Relaxed surfaces of ZrHf4C4 (C2/m)

Miller indices refer to the conventional cell with roughly a = 10.9 Å, b = 3.3 Å, c = 8.1 Å, beta = 119.5°. A slab's termination, or an adsorbate's site, needn't be the most stable one. Unless it was free, the lattice is the bulk crystal's, which may come from another functional.

A (001) slab (8 C, 8 Hf and 2 Zr atoms), relaxed in r2SCAN:
18
Lattice="3.3055 0 0 -1.6528 5.4534 0 0 0 27.4777" pbc="T T F"
Hf 0 3.013 7.599
C 1.653 4.354 8.089
Hf 1.653 0.423 8.868
C 0 1.921 9.479
Zr 1.653 3.437 10.268
C 0 4.981 10.935
Hf 0 0.978 11.561
C 1.653 2.461 12.384
Hf 0 3.848 12.967
Hf 1.653 1.605 14.51
C 0 2.992 15.094
Hf 1.653 4.476 15.917
C 1.653 0.473 16.543
Zr 0 2.017 17.209
C 1.653 3.532 17.999
Hf 0 5.031 18.61
C 0 1.099 19.389
Hf 1.653 2.44 19.878

A (31-2) slab (20 C, 20 Hf and 5 Zr atoms), relaxed in r2SCAN:
45
Lattice="7.3501 0 0 -0.0435 7.3704 0 0 0 24.5273" pbc="T T F"
C 2.202 0.791 7.552
C 3.667 3.675 7.6
Hf 5.784 4.554 7.59
C 0.634 5.165 7.608
C 5.137 6.644 7.612
Hf 4.296 1.487 7.699
Hf 1.517 3.002 7.714
Zr 2.894 5.921 7.691
Hf 0.011 7.282 7.717
C 7.31 0.005 9.919
C 4.436 1.517 9.916
C 1.451 3.002 9.889
Hf 3.604 3.706 9.947
C 2.92 5.898 9.928
Hf 5.068 6.725 9.864
Zr 2.201 0.75 9.964
Hf 6.662 2.133 10.001
Hf 0.761 5.192 9.97
Hf 4.372 1.58 12.162
C 0.704 5.208 12.24
Hf 0.075 0.038 12.274
C 2.23 0.738 12.287
C 6.571 2.229 12.255
Zr 1.467 2.973 12.264
C 3.713 3.717 12.273
Hf 2.859 5.908 12.253
Hf 5.912 4.366 12.366
Hf 3.622 3.812 14.527
C 0.014 0.048 14.599
Hf 2.173 0.754 14.558
Hf 6.68 2.24 14.581
C 1.483 2.944 14.638
C 5.848 4.429 14.611
Zr 0.732 5.196 14.563
C 2.974 5.941 14.608
Hf 5.173 6.591 14.663
Zr 0.04 0.025 16.837
Hf 1.417 2.944 16.814
Hf 5.988 4.459 16.828
Hf 2.879 6.034 16.81
C 2.3 0.78 16.919
Hf 4.5 1.392 16.937
C 6.617 2.27 16.928
C 5.104 6.672 16.915
C 0.732 5.155 16.975

A (101) slab (20 C, 20 Hf and 5 Zr atoms), relaxed in r2SCAN:
45
Lattice="3.3055 0 0 0 16.4833 0 0 0 24.411" pbc="T T F"
C 1.653 4.967 7.509
C 1.653 8.28 7.593
Zr 0 9.943 7.634
C 1.653 11.663 7.591
Hf 0 13.178 7.637
C 1.653 14.898 7.578
Hf 0 16.342 7.648
Hf 0 3.528 7.653
Hf 0 6.695 7.666
C 0 0 9.821
C 0 3.312 9.84
Hf 1.653 8.282 9.846
Hf 1.653 1.708 9.926
Zr 1.653 5.02 9.906
C 0 6.696 9.891
C 0 9.969 9.892
Hf 1.653 11.474 9.907
Hf 1.653 14.972 9.947
Hf 0 3.328 12.113
Zr 0 0.05 12.205
C 1.653 1.741 12.182
C 1.653 5.019 12.232
Hf 0 6.515 12.195
Hf 0 10.069 12.216
C 1.653 11.565 12.179
C 1.653 14.843 12.229
Hf 0 13.256 12.298
Hf 1.653 1.612 14.464
Hf 1.653 5.11 14.504
C 0 6.615 14.519
C 0 9.888 14.52
Zr 1.653 11.564 14.505
Hf 1.653 14.876 14.485
C 0 0.101 14.59
Hf 1.653 8.302 14.565
C 0 13.272 14.571
Hf 0 9.889 16.745
Hf 0 0.242 16.763
C 1.653 1.686 16.833
Hf 0 3.406 16.774
C 1.653 4.921 16.82
Zr 0 6.641 16.777
C 1.653 8.304 16.818
Hf 0 13.056 16.758
C 1.653 11.617 16.902

A (201) slab (16 C, 16 Hf and 4 Zr atoms), relaxed in r2SCAN:
36
Lattice="3.3055 0 0 1.6528 11.7793 0 0 0 27.3252" pbc="T T F"
Hf 3.306 1.21 7.608
C 3.306 11.583 7.85
Hf 1.653 9.911 8.278
C 3.306 8.42 8.486
Zr 1.653 6.77 8.863
C 3.306 5.138 9.143
Hf 1.653 3.594 9.439
C 3.306 1.837 9.676
Hf 1.653 0.374 10.122
Hf 3.306 8.694 10.803
C 1.653 7.213 11.094
Hf 3.306 5.542 11.34
C 1.653 3.991 11.674
Zr 3.306 2.346 12.005
C 1.653 0.674 12.37
Hf 1.653 10.916 12.765
C 3.306 9.238 13.002
Hf 1.653 7.786 13.354
Hf 1.653 4.284 13.971
C 3.306 2.831 14.323
Hf 1.653 1.153 14.56
C 1.653 11.396 14.956
Zr 3.306 9.724 15.321
C 1.653 8.079 15.651
Hf 3.306 6.528 15.985
C 1.653 4.857 16.231
Hf 3.306 3.375 16.522
Hf 1.653 11.696 17.203
C 3.306 10.232 17.649
Hf 1.653 8.476 17.886
C 3.306 6.932 18.182
Zr 1.653 5.299 18.462
C 3.306 3.65 18.839
Hf 1.653 2.159 19.047
C 3.306 0.486 19.475
Hf 3.306 10.86 19.717
